Relaxed point defects in BaLa3MgAlO8 (Amm2)

Each is one defect in a periodic cell, named by the atoms that it adds and removes. Nearby atoms may have rearranged, and its site needn't be the most stable one. Unless it was free, the lattice is the bulk crystal's, which may come from another functional.

La in place of one O atom (Al6Ba6La19Mg6O47, charge +1), loosely relaxed in r2SCAN:
84
Lattice="-10.8633 0 0 -5.4316 8.2118 -6.4107 -5.4316 -8.2118 -6.4107" pbc="T T T"
Mg -13.623 0.007 -11.141
O -12.276 1.513 -11.057
O -17.656 -1.53 -11.014
O -14.943 -1.441 -10.998
Mg -19.029 -0.03 -11.037
O -14.988 1.46 -10.982
O -9.564 1.48 -10.976
O -12.165 -1.407 -10.896
O -17.654 1.357 -10.811
Al -10.81 -2.675 -10.648
O -9.54 -1.331 -10.488
La -11.166 0.359 -9.366
La -18.677 -3 -9.299
La -13.633 2.825 -9.256
La -13.617 -2.713 -9.213
La -16.205 -0.029 -9.242
La -8.238 2.796 -9.19
O -16.192 -2.812 -9.078
O -10.968 2.838 -9.089
O -16.263 2.7 -8.939
O -10.932 -2.895 -8.83
O -13.663 0.101 -8.808
La -9.379 -1.195 -7.751
O -10.901 -5.557 -6.866
O -8.257 -3.15 -6.873
O -13.523 2.982 -6.856
O -16.19 5.532 -6.918
O -13.672 -2.58 -6.829
O -11.263 -0.035 -6.814
O -16.173 0.097 -6.755
O -8.012 2.888 -6.781
O -10.906 5.434 -6.757
O -16.241 -5.461 -6.738
Ba -16.343 -2.662 -6.489
Ba -10.782 2.673 -6.499
La -8.229 -5.475 -6.396
La -13.613 -0.083 -6.371
Ba -16.178 2.856 -6.398
La -13.537 5.417 -6.417
La -8.064 5.447 -6.356
La -13.667 -5.573 -6.348
Ba -11.157 -3.021 -6.297
La -7.712 0.44 -6.266
O -9.484 -1.227 -5.026
Mg -8.191 -2.691 -4.766
Al -5.477 -5.383 -4.682
Mg -13.503 2.694 -4.662
Al -10.799 5.447 -4.677
O -6.834 -4.12 -4.594
O -4.149 -4.126 -4.568
Al -10.822 -0.038 -4.612
O -12.079 4.069 -4.568
O -9.446 4.199 -4.617
O -12.31 -4.303 -4.482
O -9.613 -4.158 -4.46
Mg -13.631 -2.743 -4.519
O -4.083 -1.293 -4.473
O -6.747 -1.233 -4.544
O -12.131 1.254 -4.498
O -9.463 1.328 -4.54
O -4.026 1.309 -4.515
Mg -8.082 2.824 -4.511
O -6.685 4.237 -4.476
O -3.997 4.282 -4.511
Al -10.917 -5.538 -4.366
O -12.179 -1.358 -4.44
Al -5.35 0.021 -4.417
O -6.662 1.398 -4.418
La -5.468 -2.74 -2.856
La -10.752 2.694 -2.869
La -10.847 -2.709 -2.808
La -8.149 -0.027 -2.814
La -2.685 0.005 -2.801
La -5.346 2.752 -2.789
O -10.637 -0.153 -2.669
O -5.384 -0.003 -2.564
O -8.171 -2.606 -2.401
O -2.628 2.657 -2.379
O -2.746 -2.798 -2.324
O -8.236 2.792 -2.329
O -2.682 -0.075 -0.441
O -8.176 0.076 -0.394
Ba -10.851 -0.031 -0.059
Ba -5.45 -0.007 -0.035

La in place of one O atom (Al6Ba6La19Mg6O47, charge +3), loosely relaxed in r2SCAN:
84
Lattice="-10.8633 0 0 -5.4316 8.2118 -6.4107 -5.4316 -8.2118 -6.4107" pbc="T T T"
Mg -19.002 0.033 -11.321
Mg -13.697 -0.062 -11.157
O -12.306 1.462 -11.083
O -17.691 1.482 -11.024
O -14.988 1.452 -10.978
O -12.248 -1.448 -10.916
O -15.061 -1.451 -10.782
O -9.528 -1.456 -10.771
O -9.555 1.329 -10.697
O -17.698 -1.355 -10.493
La -11.383 0.233 -9.347
La -8.052 -3.498 -9.199
La -13.572 -2.776 -9.195
La -16.179 0.224 -9.221
La -8.095 2.83 -9.193
La -13.635 2.908 -9.233
O -16.301 2.803 -9.084
O -11.123 2.812 -9.095
O -16.395 -3.151 -8.905
O -10.954 -2.902 -8.949
La -8.662 -0.799 -8.676
O -13.636 0.087 -8.706
O -10.262 0.079 -7.276
O -8.12 -2.358 -7.011
O -10.702 5.493 -6.96
O -13.631 2.846 -6.892
O -16.073 5.472 -6.874
O -13.6 -2.678 -6.803
O -8.164 2.909 -6.757
O -10.814 -5.461 -6.733
O -16.17 0.019 -6.654
O -16.048 -5.553 -6.62
Ba -16.329 2.782 -6.457
Ba -10.835 2.751 -6.492
Ba -5.446 -2.702 -6.429
Ba -10.855 -2.649 -6.442
La -13.685 5.409 -6.411
La -8.248 5.42 -6.37
Ba -10.89 8.139 -6.433
Ba -5.461 8.134 -6.416
La -8.219 -5.572 -6.26
La -13.585 -5.311 -6.318
La -13.73 -0.075 -6.277
La -7.985 0.252 -6.087
Mg -13.551 2.648 -4.876
O -6.818 -4.164 -4.734
Mg -8.154 -2.677 -4.651
O -12.154 1.266 -4.703
O -12.238 4.222 -4.702
Al -5.436 -5.452 -4.616
Al -10.892 -5.435 -4.646
O -12.208 -4.138 -4.592
O -9.523 -4.134 -4.635
Mg -13.564 -2.706 -4.552
O -12.182 -1.252 -4.566
Mg -8.161 2.821 -4.571
O -4.082 -4.182 -4.487
O -9.532 -1.244 -4.472
O -6.766 -1.242 -4.491
O -9.498 1.314 -4.461
O -4.058 1.289 -4.501
O -4.11 4.091 -4.499
O -9.559 4.193 -4.491
O -6.78 4.208 -4.549
O -4.09 -1.306 -4.436
Al -10.862 0.021 -4.351
Al -5.389 0.016 -4.44
O -6.748 1.366 -4.448
Al -5.437 5.453 -4.366
Al -10.911 5.455 -4.285
La -5.461 -2.774 -2.85
La -10.885 -2.767 -2.847
La -5.532 2.695 -2.783
La -8.107 -0.072 -2.737
La -2.709 0.004 -2.747
La -10.705 2.641 -2.722
O -5.466 0.077 -2.556
O -10.929 0.071 -2.532
O -8.091 -2.775 -2.406
O -2.549 -2.754 -2.344
O -2.496 2.515 -2.26
O -8.117 2.789 -2.301
O -8.164 -0.248 -0.428
O -2.787 -0.077 -0.385

La in place of one O atom (Al6Ba6La19Mg6O47, charge +5), loosely relaxed in r2SCAN:
84
Lattice="-10.8633 0 0 -5.4316 8.2118 -6.4107 -5.4316 -8.2118 -6.4107" pbc="T T T"
Mg -18.971 0.068 -11.406
O -20.291 -1.478 -11.158
Mg -13.673 -0.048 -11.194
O -12.308 1.481 -11.069
O -14.985 1.465 -10.996
O -15.017 -1.439 -10.859
O -12.215 -1.415 -10.835
O -17.678 1.426 -10.805
O -17.721 -1.434 -10.588
O -9.558 1.248 -10.532
La -16.15 0.078 -9.277
La -7.881 -3.523 -9.183
La -13.67 -2.781 -9.222
La -11.541 0.308 -9.229
La -13.7 2.91 -9.197
La -8.147 2.87 -9.226
O -11.146 2.891 -9.077
O -16.2 -3.1 -9.027
O -10.495 -2.481 -9.014
O -16.254 2.864 -9.044
La -8.861 -0.834 -8.948
O -13.759 0.134 -8.691
O -10.164 0.106 -7.331
O -8.064 -2.137 -7.206
O -16.363 0.016 -6.897
O -13.603 2.892 -6.862
O -13.589 -2.602 -6.815
O -8.049 2.574 -6.832
O -16.454 5.438 -6.784
O -10.898 -5.437 -6.74
O -16.092 -5.523 -6.601
O -11.066 5.52 -6.641
Ba -5.484 -2.703 -6.457
Ba -10.847 -2.646 -6.451
Ba -10.765 2.694 -6.489
La -13.578 -5.356 -6.384
Ba -16.296 2.733 -6.429
Ba -10.877 8.188 -6.425
Ba -5.448 8.19 -6.409
La -13.797 -0.128 -6.258
La -13.546 5.312 -6.337
La -8.051 5.475 -6.342
La -8.23 -5.542 -6.216
La -8.01 0.13 -6.055
O -12.171 1.169 -4.778
Mg -13.532 2.586 -4.85
O -6.851 -4.133 -4.702
O -9.433 4.207 -4.69
Al -10.906 -5.434 -4.571
Al -5.472 -5.429 -4.6
O -12.238 -4.164 -4.558
O -9.544 -4.118 -4.637
Mg -13.6 -2.735 -4.594
Mg -8.096 2.787 -4.562
O -12.132 4.032 -4.607
Al -10.852 5.418 -4.559
O -4.103 -4.206 -4.497
Mg -8.174 -2.683 -4.458
O -12.187 -1.332 -4.469
O -4.136 -1.334 -4.483
O -9.537 -1.247 -4.531
O -4.082 1.24 -4.541
O -4.032 4.091 -4.472
O -6.763 -1.279 -4.4
O -9.5 1.303 -4.43
O -6.731 1.32 -4.379
Al -5.358 5.501 -4.44
Al -10.876 -0.016 -4.334
Al -5.413 -0.019 -4.32
O -6.676 4.2 -4.346
La -10.917 -2.776 -2.794
La -5.437 -2.803 -2.78
La -10.659 2.644 -2.759
La -5.439 2.674 -2.797
La -8.152 -0.013 -2.705
La -2.703 -0.028 -2.73
O -10.908 0.057 -2.525
O -5.357 0.061 -2.501
O -2.8 -2.841 -2.312
O -8.235 -2.741 -2.336
O -8.2 2.865 -2.339
O -2.594 2.483 -2.238
O -8.134 0.321 -0.47
O -2.752 -0.177 -0.387

La in place of one O atom (Al6Ba6La19Mg6O47, charge +2, atomic moments summing to 0.6 μB), loosely relaxed in r2SCAN:
84
Lattice="-10.8633 0 0 -5.4316 8.2118 -6.4107 -5.4316 -8.2118 -6.4107" pbc="T T T"
Mg -13.634 0.009 -11.164
Mg -19.027 -0.032 -11.053
O -12.285 1.521 -11.083
O -17.657 -1.531 -11.005
O -14.947 -1.439 -10.992
O -14.99 1.46 -10.988
O -9.566 1.474 -10.971
O -12.171 -1.401 -10.899
O -17.653 1.355 -10.797
Al -10.808 -2.677 -10.669
O -9.535 -1.342 -10.519
La -11.181 0.346 -9.43
La -18.676 -3.016 -9.344
La -13.635 2.825 -9.257
La -13.622 -2.699 -9.219
La -16.197 -0.014 -9.249
La -8.232 2.786 -9.194
O -16.214 -2.826 -9.075
O -10.973 2.816 -9.094
O -16.246 2.705 -8.938
O -10.909 -2.851 -8.828
O -13.679 0.117 -8.817
La -9.433 -1.233 -7.72
O -10.879 -5.551 -6.865
O -8.236 -3.068 -6.884
O -11.245 -0.031 -6.942
O -13.524 2.977 -6.856
O -16.208 5.525 -6.89
O -13.677 -2.548 -6.837
O -8.019 2.833 -6.77
O -10.911 5.431 -6.755
O -16.225 -5.457 -6.737
O -16.204 0.085 -6.748
Ba -16.328 -2.671 -6.479
Ba -10.789 2.674 -6.499
La -8.242 -5.446 -6.381
La -13.596 -0.09 -6.375
Ba -16.185 2.85 -6.399
La -13.538 5.41 -6.429
La -8.052 5.453 -6.353
La -13.674 -5.58 -6.342
Ba -11.192 -3.037 -6.289
La -7.726 0.424 -6.22
O -9.5 -1.219 -5.054
Al -5.478 -5.378 -4.688
Mg -8.198 -2.681 -4.744
Mg -13.496 2.681 -4.674
Al -10.795 5.449 -4.686
O -6.834 -4.111 -4.598
O -4.146 -4.126 -4.562
O -12.077 4.065 -4.582
O -9.444 4.201 -4.617
O -12.311 -4.307 -4.464
O -9.616 -4.151 -4.474
Mg -13.63 -2.741 -4.482
O -4.084 -1.299 -4.458
O -6.751 -1.223 -4.537
Al -10.805 -0.043 -4.534
O -12.111 1.245 -4.512
O -9.448 1.321 -4.521
O -4.015 1.299 -4.527
Mg -8.078 2.83 -4.502
O -6.682 4.24 -4.459
O -3.996 4.269 -4.506
Al -10.913 -5.538 -4.364
O -12.168 -1.357 -4.436
Al -5.341 0.019 -4.415
O -6.657 1.401 -4.423
La -10.738 2.714 -2.861
La -10.85 -2.73 -2.78
La -5.475 -2.746 -2.849
La -8.121 -0.017 -2.781
La -2.687 0 -2.8
La -5.337 2.75 -2.793
O -10.616 -0.166 -2.652
O -5.378 0.022 -2.563
O -8.19 -2.598 -2.406
O -2.635 2.672 -2.376
O -2.744 -2.821 -2.316
O -8.233 2.799 -2.322
O -2.689 -0.082 -0.447
O -8.174 0.092 -0.387
Ba -10.855 -0.035 -0.069
Ba -5.454 -0.012 -0.034

La in place of one O atom (Al6Ba6La19Mg6O47, charge +4, atomic moments summing to 0.4 μB), loosely relaxed in r2SCAN:
84
Lattice="-10.8633 0 0 -5.4316 8.2118 -6.4107 -5.4316 -8.2118 -6.4107" pbc="T T T"
Mg -18.965 0.055 -11.41
O -20.306 -1.506 -11.168
Mg -13.692 -0.064 -11.197
O -12.304 1.463 -11.062
O -14.989 1.452 -10.984
O -17.669 1.451 -10.932
O -15.047 -1.426 -10.83
O -12.227 -1.422 -10.835
O -17.729 -1.417 -10.577
O -9.556 1.222 -10.517
La -7.913 -3.495 -9.174
La -13.671 -2.787 -9.22
La -16.2 0.121 -9.233
La -11.577 0.303 -9.202
La -8.098 2.831 -9.196
La -13.695 2.917 -9.208
O -16.275 2.807 -9.053
O -11.162 2.864 -9.07
O -16.244 -3.098 -8.995
O -10.552 -2.552 -8.997
La -8.898 -0.805 -8.959
O -13.785 0.148 -8.66
O -10.208 0.125 -7.31
O -8.066 -2.157 -7.178
O -13.606 2.924 -6.862
O -10.833 -5.441 -6.768
O -13.585 -2.621 -6.815
O -8.073 2.853 -6.769
O -16.467 5.437 -6.847
O -11.067 5.522 -6.689
O -16.063 -5.553 -6.587
O -16.226 -0.004 -6.609
Ba -10.844 -2.655 -6.45
Ba -10.777 2.716 -6.487
La -13.576 -5.374 -6.373
Ba -5.466 -2.731 -6.443
Ba -16.291 2.744 -6.435
La -13.553 5.319 -6.352
La -8.057 5.4 -6.365
Ba -5.454 8.17 -6.411
La -8.224 -5.582 -6.238
La -13.775 -0.142 -6.241
La -7.995 0.134 -6.102
O -12.16 1.187 -4.77
Mg -13.524 2.603 -4.843
O -6.844 -4.154 -4.707
Al -5.461 -5.453 -4.582
Al -10.896 -5.443 -4.597
O -12.219 -4.163 -4.562
O -9.537 -4.132 -4.633
Mg -13.589 -2.753 -4.56
Mg -8.112 2.801 -4.581
O -12.152 4.069 -4.613
O -9.471 4.214 -4.625
O -4.09 -4.234 -4.477
Mg -8.169 -2.688 -4.501
O -12.18 -1.323 -4.485
O -9.531 -1.247 -4.542
O -9.496 1.31 -4.453
O -4.05 1.259 -4.485
O -4.051 4.079 -4.475
Al -10.871 5.437 -4.508
O -4.112 -1.352 -4.446
O -6.764 -1.293 -4.432
Al -10.862 -0.008 -4.35
Al -5.401 -0.019 -4.438
O -6.741 1.334 -4.428
O -6.69 4.2 -4.363
Al -5.37 5.488 -4.409
La -10.911 -2.769 -2.816
La -5.424 -2.787 -2.798
La -10.672 2.637 -2.757
La -5.453 2.655 -2.817
La -8.123 -0.016 -2.741
La -2.705 -0.017 -2.744
O -5.415 0.052 -2.553
O -10.904 0.056 -2.537
O -8.23 -2.747 -2.358
O -2.77 -2.798 -2.327
O -8.18 2.853 -2.336
O -2.5 2.512 -2.241
O -8.147 0.271 -0.485
O -2.764 -0.085 -0.393
Ba -5.442 -0.037 -0.036

La in place of one Ba atom (Al6Ba5La19Mg6O48, charge +1), relaxed in r2SCAN:
84
Lattice="-10.8633 0 0 -5.4316 8.2118 -6.4107 -5.4316 -8.2118 -6.4107" pbc="T T T"
La -10.859 -0.001 -12.803
O -14.949 -1.447 -10.959
O -12.173 -1.402 -11.013
O -9.554 -1.396 -11.001
Mg -19.014 0.005 -11.018
Mg -13.575 -0.004 -11.018
O -14.949 1.441 -10.95
O -12.169 1.396 -10.985
O -9.553 1.404 -11.022
O -17.64 -1.44 -10.937
O -17.638 1.446 -10.945
La -13.573 -2.728 -9.205
La -8.161 -2.728 -9.207
La -16.289 0 -9.231
La -10.86 -0.001 -9.204
La -13.573 2.731 -9.205
La -8.16 2.734 -9.206
O -16.29 -2.733 -8.999
O -10.858 -2.69 -9.022
O -16.279 2.735 -9.002
O -10.851 2.696 -9.022
O -13.567 -0.017 -8.751
O -8.189 0.028 -8.751
O -16.321 -5.619 -6.812
O -10.894 -5.478 -6.827
O -13.568 -2.708 -6.827
O -8.148 -2.603 -6.829
O -16.321 0 -6.842
O -10.893 0.001 -6.787
O -13.567 2.635 -6.828
O -8.148 2.746 -6.83
O -10.872 5.477 -6.826
O -16.295 5.618 -6.813
Ba -16.291 -2.74 -6.441
Ba -10.859 -2.724 -6.433
La -13.574 0.011 -6.355
La -8.139 -0.021 -6.356
Ba -16.29 2.738 -6.44
Ba -10.861 2.723 -6.429
La -13.554 -5.464 -6.344
La -8.155 -5.504 -6.343
La -13.565 5.491 -6.345
La -8.168 5.455 -6.345
O -6.775 -4.213 -4.566
O -4.086 -4.208 -4.561
Mg -13.58 -2.735 -4.608
Mg -8.143 -2.74 -4.609
Mg -13.581 2.742 -4.607
Mg -8.144 2.738 -4.611
O -4.085 4.216 -4.572
Al -10.861 -5.47 -4.487
Al -5.429 -5.497 -4.519
O -12.201 -4.177 -4.517
O -9.517 -4.185 -4.547
O -6.766 -1.298 -4.5
O -4.092 -1.291 -4.527
Al -5.43 0.001 -4.466
O -9.531 1.289 -4.462
O -6.769 1.295 -4.515
O -4.093 1.298 -4.513
O -12.205 4.185 -4.531
O -9.523 4.18 -4.526
O -6.773 4.209 -4.548
Al -10.863 5.472 -4.483
Al -5.431 5.499 -4.518
O -12.192 -1.288 -4.449
O -9.532 -1.293 -4.447
Al -10.862 0.001 -4.418
O -12.192 1.296 -4.431
La -5.426 -2.754 -2.821
La -10.856 -2.746 -2.816
La -8.143 0.004 -2.791
La -2.727 -0.007 -2.789
La -10.855 2.749 -2.815
La -5.425 2.759 -2.821
O -5.423 0.004 -2.57
O -10.852 0.001 -2.428
O -8.121 -2.805 -2.313
O -2.761 -2.765 -2.313
O -8.133 2.772 -2.314
O -2.773 2.815 -2.309
O -8.275 -0.028 -0.407
O -2.577 0.051 -0.406
Ba -5.431 -0.001 -0.026

La in place of one Mg atom (Al6Ba6La19Mg5O48, charge +1), loosely relaxed in r2SCAN:
84
Lattice="-10.8633 0 0 -5.4316 8.2118 -6.4107 -5.4316 -8.2118 -6.4107" pbc="T T T"
La -19.075 -0.027 -11.196
O -17.619 1.633 -11.159
Mg -13.612 -0.028 -11.023
O -12.256 1.441 -10.959
O -14.96 -1.482 -10.883
O -12.218 -1.472 -10.933
O -14.983 1.424 -10.92
O -17.526 -1.535 -10.753
O -9.69 1.516 -10.61
O -9.696 -1.509 -10.407
La -8.064 -2.911 -9.154
La -13.612 -2.791 -9.203
La -16.221 0.091 -9.153
La -11.092 0.077 -9.161
La -13.596 2.795 -9.237
La -8.073 2.823 -9.172
O -16.344 2.718 -9.04
O -11.152 2.949 -8.998
O -16.272 -2.985 -8.94
O -11.192 -3.043 -8.898
O -13.54 -0.006 -8.716
O -7.751 0.31 -8.649
O -8.174 -2.507 -6.857
O -16.019 5.494 -6.929
O -10.733 5.483 -6.877
O -10.679 -5.458 -6.8
O -13.619 -2.828 -6.786
O -16.098 0.006 -6.765
O -10.753 0.023 -6.815
O -13.631 2.774 -6.821
O -8.188 2.919 -6.846
O -16.043 -5.55 -6.707
Ba -10.878 2.748 -6.453
La -13.619 5.265 -6.506
La -13.623 -5.18 -6.38
Ba -10.861 -2.7 -6.437
Ba -5.446 -2.71 -6.425
La -8.16 -0.012 -6.386
Ba -16.31 2.767 -6.439
La -8.211 -5.547 -6.331
La -13.642 0.038 -6.296
La -8.214 5.425 -6.349
O -6.824 -4.193 -4.749
Mg -8.149 -2.727 -4.665
Mg -8.153 2.728 -4.669
Al -10.838 -5.412 -4.558
O -9.514 -4.162 -4.558
O -12.224 -1.241 -4.597
O -12.215 1.309 -4.571
O -6.781 1.29 -4.629
Mg -13.585 2.738 -4.593
O -12.197 4.159 -4.593
O -6.808 4.174 -4.64
Al -5.498 -5.417 -4.505
O -12.177 -4.085 -4.529
O -4.11 -4.136 -4.459
Mg -13.583 -2.684 -4.535
O -9.547 -1.294 -4.463
O -6.769 -1.285 -4.543
O -4.097 -1.272 -4.477
Al -10.879 0.023 -4.512
Al -5.429 0.018 -4.497
O -9.539 1.303 -4.518
O -4.094 1.319 -4.486
O -9.526 4.132 -4.525
O -4.122 4.176 -4.447
Al -10.828 5.396 -4.405
Al -5.507 5.402 -4.292
La -10.859 -2.703 -2.855
La -8.13 -0.009 -2.886
La -5.48 -2.756 -2.823
La -2.704 0.007 -2.801
La -10.834 2.685 -2.798
La -5.494 2.7 -2.783
O -10.97 0.034 -2.589
O -5.499 0.071 -2.592
O -8.03 -2.915 -2.424
O -2.578 -2.663 -2.328
O -8.072 2.722 -2.324
O -2.553 2.779 -2.306
O -8.188 -0.467 -0.641
O -2.734 0.05 -0.399
Ba -5.385 -0.043 -0.052
Ba -0.095 -0.054 -0.048

Mg in place of one O atom (Al6Ba6La18Mg7O47, charge +2), relaxed in r2SCAN:
84
Lattice="-10.8633 0 0 -5.4316 8.2118 -6.4107 -5.4316 -8.2118 -6.4107" pbc="T T T"
Mg -13.599 0.004 -11.101
O -9.476 1.506 -11.086
O -12.259 -1.475 -11.01
O -14.969 -1.443 -10.96
Mg -19.037 0.046 -10.961
O -9.569 -1.422 -10.895
O -14.94 1.441 -10.906
O -17.616 1.473 -10.875
O -17.652 -1.374 -10.773
O -12.166 1.415 -10.819
Al -10.792 2.679 -10.645
La -11.049 -0.191 -9.34
La -7.964 2.872 -9.289
La -13.611 -2.794 -9.195
La -8.22 -2.75 -9.189
La -16.213 -0.015 -9.23
La -13.67 2.701 -9.18
O -10.951 -2.765 -9.03
O -16.23 2.826 -9.007
O -16.215 -2.689 -8.939
O -10.571 2.385 -8.815
O -13.613 -0.108 -8.725
O -8.386 0.119 -8.577
Mg -9.525 1.327 -7.484
O -16.542 -5.448 -6.926
O -8.275 2.742 -6.852
O -13.549 -2.957 -6.802
O -8.035 -2.757 -6.773
O -16.286 -0.057 -6.81
O -13.658 2.54 -6.805
O -10.872 5.547 -6.817
O -10.981 -5.459 -6.723
O -10.914 0.111 -6.738
O -16.283 5.488 -6.69
Ba -16.292 -8.144 -6.457
Ba -10.874 -8.188 -6.406
La -8.069 -5.47 -6.367
Ba -16.206 -2.837 -6.379
Ba -10.804 -2.703 -6.436
Ba -5.469 2.708 -6.432
La -13.514 -5.423 -6.348
La -13.583 0.085 -6.328
Ba -11.152 3.02 -6.315
La -8.199 5.445 -6.316
La -13.68 5.618 -6.332
La -7.789 -0.362 -6.223
Mg -8.226 2.648 -4.696
Al -10.818 -5.448 -4.562
O -9.457 -4.193 -4.582
Mg -13.513 -2.692 -4.635
Al -10.803 0.059 -4.612
O -6.846 4.127 -4.554
Al -5.486 5.434 -4.61
O -12.129 -4.11 -4.516
O -4.014 -1.262 -4.516
O -12.134 -1.243 -4.549
O -9.418 -1.245 -4.55
O -6.79 1.211 -4.507
O -4.109 1.312 -4.486
O -12.182 1.372 -4.469
Mg -13.649 2.764 -4.516
O -9.59 4.167 -4.51
O -4.144 4.185 -4.537
O -4.055 -4.167 -4.378
Mg -8.088 -2.808 -4.415
O -6.656 -1.389 -4.394
Al -5.365 -0.003 -4.375
O -12.293 4.281 -4.438
Al -10.894 5.528 -4.382
O -6.665 -4.225 -4.197
La -10.816 -2.682 -2.803
La -5.296 -2.649 -2.767
La -2.657 0.036 -2.772
La -10.86 2.746 -2.805
La -5.461 2.756 -2.801
La -8.177 0.028 -2.746
O -10.728 0.076 -2.65
O -5.349 -0.008 -2.532
O -8.341 -2.744 -2.286
O -2.653 -2.674 -2.292
O -8.225 2.627 -2.323
O -2.886 2.807 -2.323
O -8.14 -0.178 -0.377
O -2.698 0.141 -0.407

Mg in place of one O atom (Al6Ba6La18Mg7O47, charge +4), loosely relaxed in r2SCAN:
84
Lattice="-10.8633 0 0 -5.4316 8.2118 -6.4107 -5.4316 -8.2118 -6.4107" pbc="T T T"
Mg -19.016 -0.023 -11.11
Mg -13.597 -0.01 -11.124
O -14.935 1.497 -11.052
O -14.978 -1.513 -10.969
O -12.236 -1.478 -10.958
O -9.531 -1.479 -10.983
O -12.219 1.445 -11.01
O -9.501 1.413 -11.021
O -17.652 1.437 -10.888
O -17.635 -1.403 -10.705
La -11.005 -0.044 -9.452
La -16.142 0.065 -9.357
La -13.55 -2.754 -9.191
La -8.271 -2.682 -9.187
La -8.209 2.65 -9.203
La -13.585 2.653 -9.224
O -10.9 -2.807 -9.007
O -10.728 2.643 -8.997
O -16.23 2.731 -9.013
O -16.147 -2.824 -8.892
O -13.745 0.071 -8.902
O -8.21 5.142 -8.622
O -8.635 -0.106 -8.44
O -11.451 0.105 -7.146
O -16.06 -0.024 -6.97
Mg -9.697 0.702 -6.932
O -13.632 2.864 -6.854
O -11.18 5.518 -6.94
O -13.498 -2.613 -6.776
O -16.383 -5.42 -6.659
O -10.958 -5.398 -6.689
O -8.036 -2.729 -6.665
O -16.36 5.42 -6.662
O -8.399 2.17 -6.649
Ba -16.132 -2.794 -6.354
Ba -10.816 -2.582 -6.415
La -7.366 -0.301 -6.376
La -13.634 0.006 -6.445
Ba -16.275 2.703 -6.398
Ba -11.066 3.018 -6.436
La -13.628 5.515 -6.384
Ba -10.872 8.181 -6.394
La -13.495 -5.456 -6.303
La -8.126 -5.331 -6.29
La -8.145 5.516 -6.285
O -9.462 -0.187 -5.128
Al -5.402 -5.504 -4.561
Al -10.866 -5.441 -4.612
O -4.017 -4.221 -4.552
Mg -8.108 2.695 -4.628
Mg -13.578 2.766 -4.563
O -6.816 4.143 -4.563
Al -5.456 5.424 -4.598
O -12.188 -4.176 -4.52
O -9.519 -4.097 -4.523
Mg -8.057 -2.773 -4.466
Mg -13.494 -2.725 -4.54
O -6.719 1.227 -4.47
O -4.036 1.295 -4.528
O -12.073 1.393 -4.502
O -9.588 4.076 -4.544
O -4.118 4.151 -4.483
O -6.721 -4.187 -4.359
O -3.991 -1.278 -4.357
O -12.263 4.251 -4.411
O -6.627 -1.336 -4.343
Al -10.969 0.052 -4.265
Al -10.897 5.469 -4.31
O -12.015 -1.35 -4.174
Al -5.306 0.023 -4.217
La -5.286 -2.846 -2.809
La -5.425 2.817 -2.756
La -10.916 -3.018 -2.663
La -8.071 0.009 -2.673
La -2.753 0.119 -2.693
O -10.46 0.408 -2.616
La -10.918 2.879 -2.642
O -8.516 -2.463 -2.438
O -5.271 0.183 -2.443
O -8.215 2.673 -2.369
O -2.739 2.688 -2.251
O -2.704 -0.245 -0.418
O -8.096 -0.099 -0.366
Ba -10.843 -0.002 -0.084

Mg in place of one O atom (Al6Ba6La18Mg7O47, charge +3, atomic moments summing to 0.4 μB), loosely relaxed in r2SCAN:
84
Lattice="-10.8633 0 0 -5.4316 8.2118 -6.4107 -5.4316 -8.2118 -6.4107" pbc="T T T"
Mg -13.605 0.013 -11.116
O -9.48 1.505 -11.094
O -12.253 -1.462 -11.015
O -14.968 -1.441 -10.954
O -9.578 -1.424 -10.933
Mg -19.041 0.046 -10.95
O -12.172 1.413 -10.853
O -17.615 1.477 -10.853
O -14.938 1.457 -10.907
O -17.65 -1.377 -10.781
Al -10.799 2.681 -10.675
La -11.064 -0.222 -9.395
La -16.219 -0.022 -9.251
La -7.965 2.885 -9.29
La -13.608 -2.796 -9.194
La -8.215 -2.722 -9.199
La -13.655 2.698 -9.187
O -10.94 -2.754 -9.029
O -16.232 2.872 -9.007
O -16.203 -2.703 -8.947
O -10.599 2.378 -8.839
O -13.581 -0.119 -8.712
O -8.411 0.03 -8.634
Mg -9.547 1.268 -7.609
O -16.547 -5.428 -6.907
O -13.551 -2.945 -6.801
O -8.032 -2.74 -6.77
O -16.29 -0.051 -6.844
O -13.651 2.523 -6.807
O -8.295 2.507 -6.787
O -10.922 5.54 -6.795
O -10.968 -5.444 -6.715
O -16.312 5.483 -6.696
O -10.774 0.161 -6.573
Ba -10.889 -8.179 -6.4
La -8.065 -5.433 -6.355
Ba -16.208 -2.821 -6.377
Ba -10.808 -2.689 -6.434
Ba -5.467 2.709 -6.427
La -13.515 -5.417 -6.345
La -13.627 0.091 -6.323
Ba -11.12 2.994 -6.322
La -8.187 5.52 -6.307
La -13.643 5.629 -6.323
La -7.786 -0.326 -6.238
Mg -8.17 2.702 -4.657
Al -10.821 -5.436 -4.572
O -9.469 -4.163 -4.582
Mg -13.527 -2.697 -4.634
Al -10.863 0.008 -4.588
O -6.829 4.148 -4.567
Al -5.475 5.432 -4.635
O -12.143 -4.113 -4.524
O -12.147 -1.271 -4.499
O -4.022 -1.255 -4.507
O -9.402 -1.172 -4.542
O -6.808 1.215 -4.484
O -4.118 1.315 -4.489
O -12.162 1.37 -4.473
Mg -13.638 2.763 -4.524
O -9.577 4.159 -4.531
O -4.134 4.185 -4.538
O -4.063 -4.168 -4.385
Mg -8.091 -2.782 -4.423
O -6.661 -1.372 -4.398
O -12.282 4.264 -4.44
Al -10.894 5.519 -4.402
Al -5.378 0 -4.348
O -6.677 -4.22 -4.208
La -10.813 -2.726 -2.779
La -5.312 -2.661 -2.766
La -2.682 0.043 -2.768
La -10.887 2.774 -2.774
La -5.441 2.779 -2.795
La -8.158 0.015 -2.708
O -10.675 0.17 -2.675
O -5.34 -0.004 -2.517
O -8.337 -2.729 -2.285
O -2.681 -2.744 -2.273
O -8.247 2.636 -2.342
O -2.886 2.776 -2.314
O -8.134 -0.165 -0.37
O -2.708 0.025 -0.411
Ba -10.855 0.08 -0.074
